Relaxed structures from a DFT study of self-trapped holes (a peroxide at charge +2) in amorphous In-Ga-Zn oxide (In:Ga:Zn = 4:1:1)

They can include metastable forms and reference structures, such as a clean host or a free molecule. Learned potentials proposed many of the starting structures, and made any amorphous part.

A periodic cell (Ga12In48O102Zn12), relaxed in r2SCAN:
174
Lattice="13.239 0 0 0 13.239 0 0 0 13.239" pbc="T T T"
O 6.901 5.263 0.189
O 8.472 7.772 0.262
O 10.71 10.907 0.363
O 10.997 5.066 0.479
Ga 12.022 6.527 0.494
O 4.162 0.004 0.673
O 1.753 1.919 0.734
O 5.711 7.947 0.696
In 0.756 3.83 0.841
O 3.302 10.08 0.84
O 11.662 8.23 0.925
In 4.95 11.28 0.919
O 7.001 11.672 0.861
In 5.06 4.645 1.009
O 0.453 5.936 1.043
Zn 8.807 1.817 1.06
In 3.617 7.966 1.053
O 6.861 1.553 1.344
O 9.185 13.128 1.292
In 13.05 0.88 1.404
In 0.036 9.517 1.499
O 3.507 5.84 1.814
In 7.294 7.028 1.862
O 4.503 2.858 2.05
O 8.887 5.381 2.108
In 2.917 0.822 2.166
O 12.533 2.815 2.19
O 1.451 8.256 2.302
In 10.668 11.663 2.269
Ga 7.784 12.359 2.366
O 1.207 12.883 2.368
In 10.818 4.308 2.5
O 11.656 0.132 2.78
Ga 5.818 1.638 2.844
O 9.367 2.682 2.791
O 6.114 5.437 2.852
O 12.359 10.62 2.985
O 5.157 11.021 3.039
Zn 3.082 3.637 3.142
O 1.273 4.408 3.097
O 11.755 6.074 3.132
O 4.045 8.223 3.095
In 0.713 6.444 3.196
O 8.923 11.143 3.184
In 7.767 4.189 3.396
O 7.346 8.444 3.412
O 4.463 0.537 3.585
O 6.956 0.014 3.776
In 4.293 6.221 3.861
O 2.252 1.989 3.962
In 10.792 1.563 4.071
In 0.203 12.408 4.137
In 2.358 8.902 4.191
In 5.512 9.199 4.186
O 6.662 2.578 4.308
In 0.237 2.994 4.258
Ga 11.262 7.141 4.538
Ga 5.537 12.102 4.479
O 11.245 3.624 4.585
O 13.007 7.805 4.613
In 8.454 9.719 4.639
O 3.938 4.322 4.718
O 2.29 6.793 4.769
O 10.397 8.8 4.752
O 1.184 10.47 4.801
O 12.737 1.161 4.926
Ga 3.29 0.777 5.101
O 8.31 5.231 5.076
In 12.408 9.744 5.075
O 9.674 0.369 5.3
O 5.354 7.296 5.333
O 6.603 10.707 5.294
In 7.793 1.111 5.572
Zn 5.388 3.383 5.561
O 3.781 9.695 5.564
O 12.065 11.699 5.645
O 1.778 13.015 5.55
O 4.335 12.544 5.867
Zn 2.795 3.505 6.207
In 9.925 4.602 6.221
O 10.766 6.57 6.242
Zn 2.565 11.175 6.213
O 4.096 1.983 6.337
In 6.952 6.29 6.292
O 0.879 3.066 6.383
O 9.05 10.6 6.548
Ga 2.089 6.486 6.611
O 7.921 8.12 6.623
In 10.388 12.216 6.749
In 0.512 0.875 6.832
O 8.723 2.702 6.758
O 6.048 4.382 7.024
O 0.369 5.856 6.951
Zn 4.517 8.473 6.977
O 6.892 13.138 6.983
In 9.894 8.636 7.069
O 12.055 8.99 7.146
Zn 7.113 11.095 7.24
O 3.004 5.049 7.251
O 11.377 3.797 7.543
Zn 12.312 7.096 7.473
In 4.956 0.469 7.635
Ga 13.187 4.18 7.592
O 2.657 7.943 7.56
O 11.914 0.64 7.742
O 1.477 11.245 7.866
O 8.681 5.301 7.99
O 5.656 6.959 7.962
In 10.329 2.071 8.061
O 5.714 9.783 8.155
O 1.961 0.929 8.324
O 9.494 0.136 8.422
In 7.467 3.565 8.409
In 4.593 5.242 8.524
In 13.006 10.32 8.547
O 10.966 11.039 8.58
In 7.049 8.258 8.758
O 6.22 1.74 8.925
O 9.127 8.47 9.106
O 4.29 12.529 9.167
O 0.502 3.884 9.3
O 11.576 6.834 9.279
Zn 1.913 2.511 9.421
O 7.514 11.404 9.356
In 2.127 12.383 9.517
In 7.719 0.32 9.563
In 9.742 5.944 9.642
In 2.527 8.112 9.647
In 11.345 12.939 9.586
O 8.899 2.478 9.666
O 3.504 3.561 9.791
O 0.475 8.692 9.766
O 6.131 4.441 9.859
O 3.353 6.278 9.978
In 9.412 10.39 9.999
In 5.199 10.821 9.965
O 3.198 9.959 10.175
O 13.11 11.865 10.162
Zn 5.203 2.695 10.342
O 11.417 1.611 10.553
O 10.813 4.395 10.628
Ga 12.254 7.95 10.592
O 6.398 7.827 10.737
O 1.403 1.477 11.01
In 12.826 4.601 11.024
Ga 10.026 2.802 11.133
Ga 3.147 4.838 11.114
O 11.163 9.286 11.231
O 10.234 12.063 11.156
O 8.508 5.808 11.256
In 6.376 5.845 11.437
O 2.541 12.224 11.55
O 7.498 0.296 11.668
Ga 12.941 1.521 11.659
O 4.719 1.825 11.917
O 12.685 6.649 11.872
O 8.481 10.099 11.943
O 5.405 10.542 12.029
O 1.572 4.789 12.056
In 12.17 11.351 12.056
O 4.554 5.019 12.247
In 2.499 10.222 12.181
In 2.946 0.859 12.312
O 2.58 8.012 12.376
O 12.712 3.121 12.536
In 6.76 8.967 12.456
Zn 1.389 6.652 12.673
In 8.648 12.113 12.675
O 12.567 0.117 12.803
O 9.241 2.936 12.778
Zn 6.087 0.952 12.904
O 0.477 10.263 12.898
In 10.023 9.008 13.052
In 8.977 5.064 13.15

A periodic cell (Ga12In48O102Zn12, charge +2), relaxed in r2SCAN:
174
Lattice="13.239 0 0 0 13.239 0 0 0 13.239" pbc="T T T"
O 6.906 5.258 0.22
O 8.462 7.756 0.271
O 10.657 10.896 0.327
O 10.999 5.055 0.47
Ga 12.018 6.524 0.535
O 1.765 1.908 0.705
O 4.12 13.198 0.707
In 0.759 3.822 0.827
O 5.707 7.967 0.75
O 6.891 11.918 0.789
O 11.664 8.235 0.946
O 3.192 10.075 0.925
Zn 8.838 1.883 1.018
In 5.059 4.667 1.034
In 4.891 11.229 1.036
O 0.444 5.919 1.068
In 3.606 7.971 1.104
O 9.24 13.2 1.129
In 13.038 0.897 1.389
O 6.914 1.36 1.452
In 0.044 9.514 1.54
O 3.498 5.849 1.826
In 7.288 7.043 1.892
O 4.534 2.868 2.059
O 8.896 5.415 2.123
In 2.895 0.811 2.178
O 12.532 2.828 2.177
In 10.656 11.716 2.198
Ga 7.75 12.662 2.238
O 1.45 8.241 2.329
O 1.186 12.874 2.333
In 10.815 4.316 2.496
O 11.635 0.16 2.759
O 9.344 2.697 2.782
Ga 5.799 1.679 2.889
O 6.109 5.458 2.868
O 12.329 10.646 2.983
O 8.845 11.315 3.026
O 1.285 4.4 3.096
O 11.75 6.083 3.109
O 4.069 8.228 3.148
O 5.144 10.984 3.109
Zn 3.086 3.618 3.155
In 0.71 6.432 3.208
In 7.772 4.238 3.417
O 7.367 8.462 3.454
O 4.466 0.527 3.584
O 6.973 0.056 3.847
In 4.274 6.202 3.858
O 2.252 1.972 3.952
In 10.795 1.585 4.051
In 0.232 12.398 4.109
In 0.236 3.007 4.249
In 2.374 8.902 4.2
O 6.647 2.644 4.331
In 5.543 9.187 4.264
In 8.524 9.866 4.443
Ga 11.242 7.151 4.506
Ga 5.556 12.134 4.475
O 11.231 3.639 4.579
O 12.988 7.797 4.62
O 3.904 4.325 4.738
O 10.377 8.812 4.694
O 2.28 6.79 4.782
O 1.212 10.459 4.803
O 12.742 1.159 4.888
Ga 3.302 0.778 5.104
O 8.299 5.285 5.1
In 12.418 9.741 5.069
O 5.362 7.237 5.339
O 6.655 10.743 5.305
O 9.705 0.454 5.368
In 7.806 1.196 5.55
O 1.8 13.003 5.541
Zn 5.38 3.458 5.596
O 3.809 9.657 5.652
O 12.168 11.706 5.658
O 4.376 12.557 5.886
Zn 2.775 3.494 6.24
In 9.916 4.626 6.22
O 10.705 6.618 6.223
Zn 2.566 11.18 6.249
O 4.107 2.006 6.326
O 0.854 3.066 6.369
In 6.985 6.348 6.357
O 9.202 10.649 6.365
Ga 1.97 6.417 6.593
In 10.509 12.264 6.726
In 0.485 0.877 6.776
O 8.679 2.759 6.778
Zn 4.304 8.17 6.816
O 7.799 8.222 6.804
O 0.262 5.8 6.893
O 6.951 0.017 7.041
In 9.847 8.639 6.992
Zn 7.446 11.353 6.976
O 6.014 4.504 7.053
O 12.029 8.989 7.133
O 2.962 5.048 7.283
O 11.332 3.777 7.538
Zn 12.275 7.099 7.463
O 2.485 7.897 7.546
In 4.957 0.513 7.624
Ga 13.141 4.141 7.599
O 11.881 0.622 7.719
O 1.492 11.275 7.908
In 10.29 2.05 8.022
O 8.64 5.373 7.994
O 5.499 7.169 8.032
O 1.895 1.004 8.272
O 9.467 0.088 8.435
In 7.441 3.634 8.416
In 13.036 10.302 8.525
In 4.556 5.293 8.552
O 11.007 11.034 8.568
O 6.175 1.815 8.908
In 7.064 8.257 8.889
O 7.677 11.202 9
O 9.204 8.37 9.113
O 4.18 12.615 9.12
O 0.468 3.866 9.309
O 11.647 6.779 9.296
O 6.492 10.327 9.261
Zn 1.889 2.529 9.433
In 7.722 0.483 9.512
In 1.977 12.544 9.542
In 9.744 6.01 9.641
In 2.502 8.068 9.635
In 11.332 12.932 9.587
O 8.872 2.471 9.652
O 3.481 3.527 9.849
O 0.483 8.722 9.805
O 6.088 4.46 9.853
O 3.32 6.252 10.016
In 9.596 10.239 10.03
O 13.12 11.887 10.184
O 3.212 9.844 10.262
Zn 5.185 2.696 10.405
O 11.401 1.599 10.542
In 4.799 11.208 10.454
O 10.797 4.407 10.593
Ga 12.289 7.917 10.603
O 6.362 7.742 10.787
O 1.407 1.286 10.954
In 12.799 4.619 11.024
Ga 10.028 2.826 11.109
O 10.239 12.009 11.126
Ga 3.131 4.815 11.155
O 8.503 5.801 11.249
O 11.179 9.241 11.254
O 7.362 0.061 11.501
In 6.374 5.78 11.472
O 2.84 12.136 11.471
Ga 12.94 1.493 11.632
O 4.807 1.672 11.921
O 12.687 6.641 11.904
O 8.458 10.054 11.885
O 1.554 4.768 12.082
In 12.154 11.357 12.072
In 2.424 10.143 12.238
In 2.975 0.831 12.328
O 4.561 4.923 12.264
O 5.352 10.492 12.268
O 2.577 7.977 12.439
O 12.734 3.089 12.498
In 6.745 8.917 12.453
In 8.643 12.067 12.618
O 9.193 2.97 12.726
Zn 1.383 6.628 12.714
O 12.568 0.105 12.797
O 0.442 10.278 12.928
Zn 6.069 0.687 12.993
In 10.016 8.979 13.077
In 8.981 5.105 13.153

A periodic cell (Ga12In48O102Zn12, charge +2), relaxed in HSE06:
174
Lattice="13.239 0 0 0 13.239 0 0 0 13.239" pbc="T T T"
O 6.918 5.247 0.208
O 8.44 7.834 0.288
O 10.686 10.888 0.339
O 10.983 5.043 0.494
Ga 12.015 6.499 0.503
O 1.763 1.899 0.734
O 5.715 7.967 0.731
O 4.084 13.195 0.716
In 0.757 3.803 0.845
O 6.893 11.936 0.78
O 11.655 8.206 0.913
O 3.237 10.08 0.897
Zn 8.849 1.87 1.032
In 5.069 4.699 1.03
In 4.905 11.25 1.009
O 0.425 5.89 1.074
In 3.634 7.985 1.099
O 9.237 13.182 1.132
In 13.04 0.888 1.426
O 6.913 1.381 1.442
In 0 9.493 1.534
O 3.521 5.87 1.822
In 7.296 7.067 1.881
O 4.551 2.91 2.052
O 8.888 5.416 2.121
In 2.882 0.798 2.193
O 12.541 2.82 2.19
In 10.659 11.714 2.203
Ga 7.752 12.644 2.237
O 1.406 8.25 2.348
O 1.176 12.883 2.379
In 10.814 4.324 2.516
O 11.613 0.163 2.764
O 9.354 2.712 2.785
Ga 5.794 1.703 2.867
O 6.122 5.49 2.858
O 12.316 10.634 2.978
O 8.855 11.311 3.03
O 1.282 4.408 3.11
O 11.743 6.08 3.137
O 4.045 8.242 3.145
O 5.164 11.006 3.084
Zn 3.092 3.617 3.163
In 0.689 6.435 3.211
In 7.767 4.264 3.42
O 7.351 8.476 3.447
O 4.47 0.555 3.575
O 6.981 0.058 3.83
In 4.271 6.215 3.846
O 2.26 1.975 3.962
In 10.805 1.592 4.054
In 0.236 12.388 4.14
In 0.241 3.007 4.247
In 2.351 8.898 4.198
In 5.526 9.206 4.233
O 6.653 2.656 4.313
In 8.516 9.864 4.436
Ga 11.231 7.153 4.522
Ga 5.569 12.141 4.463
O 11.236 3.633 4.578
O 12.972 7.797 4.635
O 3.918 4.341 4.733
O 10.36 8.808 4.702
O 2.267 6.793 4.778
O 1.192 10.452 4.812
O 12.752 1.163 4.884
Ga 3.307 0.777 5.11
O 8.289 5.277 5.116
In 12.401 9.737 5.064
O 5.357 7.25 5.317
O 6.65 10.734 5.288
O 9.723 0.5 5.404
In 7.809 1.206 5.515
Zn 5.383 3.458 5.597
O 3.794 9.66 5.625
O 12.139 11.697 5.636
O 1.795 13.015 5.569
O 4.38 12.563 5.863
Zn 2.785 3.499 6.24
In 9.905 4.635 6.237
O 10.694 6.614 6.229
O 4.11 1.997 6.341
In 6.963 6.36 6.335
Zn 2.543 11.17 6.254
O 0.852 3.08 6.367
O 9.196 10.655 6.354
Ga 1.97 6.412 6.588
In 10.505 12.258 6.724
In 0.47 0.907 6.776
O 8.656 2.763 6.768
Zn 4.306 8.178 6.793
O 7.807 8.193 6.807
O 0.27 5.81 6.94
O 6.94 0.025 6.968
In 9.834 8.651 6.996
Zn 7.443 11.364 6.964
O 6.021 4.519 7.051
O 12.007 9 7.132
O 2.985 5.059 7.273
O 11.326 3.751 7.518
Zn 12.254 7.106 7.467
O 2.496 7.89 7.532
In 4.986 0.487 7.611
Ga 13.129 4.141 7.601
O 11.863 0.619 7.711
O 1.49 11.232 7.937
In 10.262 2.029 7.963
O 8.666 5.34 8.021
O 5.508 7.18 8.024
O 1.821 0.997 8.307
O 9.455 0.088 8.443
In 7.436 3.634 8.405
In 13.016 10.298 8.534
In 4.564 5.319 8.551
O 11.008 11.054 8.567
O 6.198 1.794 8.905
In 7.07 8.265 8.884
O 7.626 11.197 8.993
O 9.188 8.434 9.092
O 4.172 12.59 9.088
O 6.479 10.324 9.245
O 0.458 3.863 9.308
O 11.598 6.794 9.296
In 7.755 0.521 9.55
Zn 1.881 2.527 9.466
In 1.965 12.535 9.533
O 8.902 2.478 9.634
In 2.475 8.063 9.599
In 11.333 12.939 9.585
In 9.759 5.941 9.663
O 6.092 4.464 9.842
O 0.459 8.696 9.781
O 3.478 3.537 9.852
O 3.314 6.266 10.01
In 9.599 10.253 10.034
O 13.109 11.889 10.19
O 3.209 9.789 10.299
Zn 5.172 2.69 10.387
In 4.766 11.172 10.425
O 11.42 1.564 10.586
O 10.836 4.378 10.605
Ga 12.27 7.903 10.603
O 6.418 7.726 10.789
O 1.42 1.288 10.995
In 12.83 4.593 11.037
Ga 10.056 2.801 11.101
O 10.257 12.004 11.13
Ga 3.151 4.83 11.154
O 8.537 5.782 11.278
O 11.173 9.23 11.254
O 2.829 12.114 11.446
O 7.438 0.117 11.524
In 6.407 5.772 11.467
Ga 12.955 1.476 11.67
O 4.804 1.625 11.885
O 12.69 6.615 11.889
O 8.468 10.079 11.883
O 1.577 4.761 12.083
In 12.162 11.371 12.082
In 2.407 10.127 12.249
O 5.397 10.526 12.235
In 2.983 0.799 12.331
O 4.587 4.932 12.254
In 6.753 8.93 12.441
O 12.758 3.086 12.51
O 2.554 7.977 12.498
In 8.655 12.071 12.619
O 9.211 2.938 12.716
Zn 1.388 6.602 12.737
O 12.592 0.098 12.837
O 0.436 10.284 12.944
Zn 6.104 0.722 12.975
In 10.018 8.994 13.069
In 8.979 5.039 13.167

A periodic cell (Ga12In48O102Zn12), relaxed in HSE06:
174
Lattice="13.239 0 0 0 13.239 0 0 0 13.239" pbc="T T T"
O 6.918 5.261 0.182
O 8.463 7.831 0.269
O 10.731 10.896 0.369
O 10.984 5.056 0.507
Ga 12.021 6.504 0.468
O 5.73 7.965 0.69
O 4.095 13.221 0.692
O 1.746 1.909 0.777
O 3.341 10.089 0.807
O 6.988 11.717 0.839
In 0.751 3.811 0.874
O 11.656 8.205 0.893
In 4.96 11.297 0.907
In 5.074 4.693 1.009
In 3.65 7.988 1.049
Zn 8.82 1.812 1.079
O 0.435 5.909 1.053
O 6.865 1.54 1.341
O 9.189 13.118 1.271
In 13.044 0.871 1.438
In 13.235 9.502 1.498
O 3.531 5.875 1.806
In 7.309 7.059 1.855
O 4.532 2.913 2.037
O 8.882 5.386 2.113
In 2.886 0.787 2.188
O 12.533 2.807 2.212
O 1.403 8.267 2.332
In 10.665 11.664 2.263
Ga 7.778 12.375 2.347
O 1.179 12.88 2.414
In 10.815 4.319 2.523
O 11.631 0.134 2.787
Ga 5.802 1.67 2.821
O 9.371 2.699 2.796
O 6.128 5.479 2.846
O 12.335 10.607 2.983
O 5.176 11.037 3.026
Zn 3.091 3.626 3.147
O 1.272 4.414 3.107
O 4.021 8.243 3.095
O 11.748 6.071 3.159
In 0.69 6.45 3.204
O 8.916 11.156 3.162
In 7.76 4.22 3.402
O 7.337 8.459 3.414
O 4.46 0.571 3.569
O 6.961 0.017 3.768
In 4.284 6.238 3.849
O 2.253 1.991 3.97
In 10.8 1.573 4.072
In 2.338 8.901 4.195
In 5.498 9.212 4.167
In 0.193 12.401 4.171
O 6.665 2.593 4.287
In 0.241 2.995 4.257
Ga 5.556 12.105 4.474
O 11.244 3.619 4.588
Ga 11.248 7.144 4.554
O 12.987 7.803 4.636
In 8.453 9.74 4.612
O 3.946 4.34 4.709
O 2.274 6.798 4.768
O 10.377 8.798 4.754
O 1.161 10.463 4.81
O 12.744 1.168 4.922
Ga 3.293 0.776 5.103
O 8.293 5.223 5.098
In 12.387 9.74 5.073
O 9.688 0.403 5.318
O 5.345 7.307 5.314
O 6.598 10.693 5.284
In 7.799 1.121 5.535
O 3.765 9.699 5.548
Zn 5.388 3.388 5.558
O 12.04 11.692 5.631
O 1.772 13.027 5.576
O 4.339 12.552 5.839
Zn 2.801 3.512 6.205
In 9.913 4.609 6.232
O 10.75 6.564 6.244
Zn 2.539 11.167 6.218
O 4.096 1.977 6.342
In 6.926 6.303 6.275
O 0.874 3.084 6.379
O 9.049 10.61 6.517
Ga 2.084 6.482 6.609
O 7.919 8.09 6.648
O 8.708 2.7 6.746
In 10.382 12.219 6.745
In 0.502 0.91 6.831
O 6.885 13.146 6.912
O 6.051 4.391 7.022
O 0.372 5.87 7.003
Zn 4.521 8.486 6.965
In 9.869 8.657 7.071
O 12.022 8.999 7.147
O 3.02 5.058 7.244
Zn 7.121 11.1 7.235
O 11.372 3.79 7.533
Zn 12.281 7.101 7.479
O 2.666 7.937 7.548
In 4.985 0.451 7.611
Ga 13.179 4.185 7.599
O 11.911 0.66 7.742
O 1.471 11.201 7.893
In 10.313 2.065 8.019
O 8.707 5.256 8.018
O 5.658 6.96 7.956
O 5.724 9.78 8.177
O 9.502 0.143 8.417
O 1.893 0.928 8.356
In 7.46 3.554 8.394
In 4.595 5.258 8.526
In 12.983 10.312 8.558
O 10.971 11.069 8.569
In 7.05 8.25 8.76
O 6.238 1.72 8.912
O 9.097 8.578 9.08
O 4.269 12.503 9.107
O 0.494 3.877 9.303
O 11.517 6.848 9.282
O 7.517 11.454 9.333
Zn 1.907 2.51 9.459
In 2.114 12.382 9.498
In 7.742 0.333 9.566
O 8.929 2.484 9.65
In 2.504 8.107 9.611
In 11.356 12.948 9.58
In 9.777 5.826 9.663
O 0.452 8.662 9.741
O 3.504 3.571 9.796
O 6.135 4.433 9.844
O 3.346 6.29 9.976
In 9.395 10.44 9.986
In 5.166 10.82 9.955
O 3.205 9.905 10.209
O 13.097 11.857 10.169
Zn 5.193 2.685 10.324
O 11.438 1.57 10.604
O 10.868 4.341 10.647
Ga 12.237 7.931 10.591
O 6.451 7.784 10.741
In 12.87 4.569 11.048
O 1.42 1.485 11.062
Ga 10.047 2.762 11.133
Ga 3.17 4.853 11.118
O 11.178 9.28 11.239
O 10.25 12.062 11.153
O 8.55 5.764 11.277
In 6.419 5.815 11.428
O 2.554 12.203 11.514
O 7.562 0.32 11.656
Ga 12.958 1.502 11.703
O 4.734 1.743 11.872
O 12.688 6.619 11.859
O 8.49 10.12 11.935
O 5.455 10.551 11.993
O 1.599 4.784 12.062
In 12.172 11.351 12.059
O 4.59 5.003 12.235
In 2.476 10.211 12.185
In 2.957 0.822 12.321
O 2.561 8.012 12.441
In 6.774 8.964 12.432
O 12.739 3.113 12.561
Zn 1.395 6.629 12.701
In 8.655 12.114 12.665
O 12.594 0.101 12.842
O 9.249 2.912 12.771
Zn 6.148 0.983 12.869
O 0.473 10.277 12.922
In 10.028 9.019 13.031
In 8.979 5.011 13.168

A periodic cell (Ga12In48O102Zn12, charge +1, net moment 1 μB), relaxed in r2SCAN:
174
Lattice="13.239 0 0 0 13.239 0 0 0 13.239" pbc="T T T"
O 6.9 5.257 0.17
O 8.411 7.856 0.305
O 10.673 10.921 0.382
O 10.997 5.045 0.475
Ga 12.008 6.516 0.474
O 4.187 0.025 0.674
O 1.753 1.913 0.721
O 5.679 7.932 0.674
In 0.749 3.815 0.829
O 3.294 10.074 0.838
O 11.642 8.217 0.913
In 4.936 11.292 0.902
O 6.994 11.627 0.874
In 5.045 4.578 0.97
O 0.44 5.921 1.032
In 3.595 7.966 1.038
Zn 8.808 1.777 1.084
O 6.852 1.664 1.336
In 13.051 0.857 1.395
O 9.149 13.09 1.369
In 0.017 9.496 1.496
O 3.517 5.846 1.766
In 7.242 6.945 1.798
O 4.461 2.827 2.049
O 8.878 5.362 2.075
In 2.927 0.833 2.166
O 12.537 2.797 2.184
O 1.445 8.233 2.283
In 10.636 11.617 2.322
Ga 7.76 12.258 2.407
O 1.221 12.884 2.366
In 10.825 4.307 2.498
O 11.659 0.092 2.772
Ga 5.822 1.635 2.845
O 9.386 2.674 2.79
O 6.098 5.356 2.797
O 12.356 10.594 2.993
O 5.165 11.071 3.042
O 1.277 4.407 3.092
O 11.75 6.074 3.144
O 4.022 8.223 3.106
Zn 3.076 3.626 3.162
In 0.702 6.428 3.188
O 8.876 10.995 3.186
In 7.777 4.16 3.372
O 7.24 8.303 3.499
O 4.471 0.543 3.609
O 6.966 0.012 3.76
In 4.3 6.2 3.787
In 10.804 1.544 4.048
O 2.248 1.988 3.966
In 0.2 12.409 4.124
In 2.31 8.868 4.197
In 5.427 9.287 4.181
O 6.664 2.576 4.312
In 0.239 2.989 4.253
Ga 5.541 12.152 4.505
O 11.271 3.61 4.575
Ga 11.27 7.141 4.557
O 13.027 7.808 4.607
O 3.948 4.343 4.715
In 8.414 9.643 4.737
O 2.329 6.79 4.793
O 10.396 8.796 4.778
O 1.198 10.469 4.809
O 12.734 1.158 4.918
O 8.389 5.199 5.034
Ga 3.276 0.783 5.11
O 5.683 7.234 5.073
In 12.411 9.744 5.08
O 9.674 0.35 5.27
O 6.583 10.704 5.308
O 1.761 13.021 5.541
In 7.815 1.134 5.557
Zn 5.393 3.397 5.558
O 3.772 9.627 5.591
O 12.059 11.698 5.628
O 4.296 12.523 5.88
Zn 2.8 3.522 6.219
In 9.99 4.569 6.19
Zn 2.547 11.202 6.209
O 4.1 1.995 6.332
In 7.122 6.248 6.334
O 10.787 6.553 6.252
O 0.887 3.072 6.377
Ga 2.099 6.515 6.642
O 7.983 8.146 6.588
O 9.041 10.627 6.581
In 10.398 12.232 6.748
In 0.503 0.879 6.825
O 8.752 2.704 6.764
O 6.847 13.156 6.902
O 6.082 4.407 7.006
O 0.385 5.865 6.963
In 9.94 8.687 7.128
O 12.085 8.989 7.15
O 3.032 5.075 7.243
Zn 4.409 8.672 7.172
Zn 7.128 11.164 7.261
Zn 12.314 7.087 7.487
In 4.95 0.487 7.639
O 11.395 3.791 7.559
Ga 13.205 4.184 7.59
O 2.618 7.963 7.643
O 11.903 0.618 7.728
O 5.613 7.049 7.784
O 1.482 11.258 7.874
O 8.66 5.329 7.965
In 10.345 2.067 8.084
O 5.696 9.839 8.193
O 1.955 0.94 8.306
O 9.485 0.139 8.429
In 7.478 3.552 8.397
In 4.628 5.294 8.492
In 13.026 10.315 8.566
O 10.966 11.02 8.583
In 7.021 8.286 8.73
O 6.24 1.744 8.927
O 9.083 8.507 9.11
O 4.276 12.572 9.182
O 0.519 3.898 9.298
O 11.527 6.876 9.274
Zn 1.924 2.518 9.407
O 7.49 11.456 9.361
In 2.111 12.415 9.527
In 7.743 0.355 9.627
In 9.725 5.935 9.644
In 11.347 12.923 9.583
O 8.901 2.481 9.68
O 3.515 3.567 9.757
O 6.146 4.479 9.822
In 2.51 8.099 9.762
O 0.461 8.691 9.799
O 3.427 6.291 9.985
In 9.389 10.419 10.006
In 5.179 10.881 10.002
O 3.193 9.976 10.184
O 13.11 11.863 10.174
Zn 5.205 2.718 10.325
O 11.436 1.611 10.521
O 10.807 4.392 10.625
Ga 12.227 7.96 10.605
O 6.381 7.828 10.704
O 1.415 1.465 10.987
In 12.828 4.6 11.015
Ga 10.052 2.783 11.137
Ga 3.156 4.831 11.087
O 11.146 9.301 11.246
O 10.222 12.081 11.163
O 8.515 5.836 11.279
In 6.373 5.855 11.429
Ga 12.956 1.513 11.641
O 2.558 12.242 11.558
O 7.511 0.303 11.722
O 4.728 1.857 11.912
O 12.669 6.641 11.862
O 8.465 10.11 11.93
O 1.581 4.795 12.033
O 5.398 10.551 12.044
In 12.145 11.353 12.068
O 4.567 4.982 12.223
In 2.471 10.249 12.186
In 2.959 0.881 12.31
O 2.546 8.021 12.323
In 6.747 8.971 12.447
O 12.716 3.114 12.514
Zn 1.381 6.643 12.675
In 8.653 12.102 12.717
O 12.558 0.121 12.788
O 9.264 2.883 12.782
Zn 6.089 0.991 12.917
O 0.459 10.277 12.912
In 8.977 4.989 13.134
In 10.001 9.018 13.058
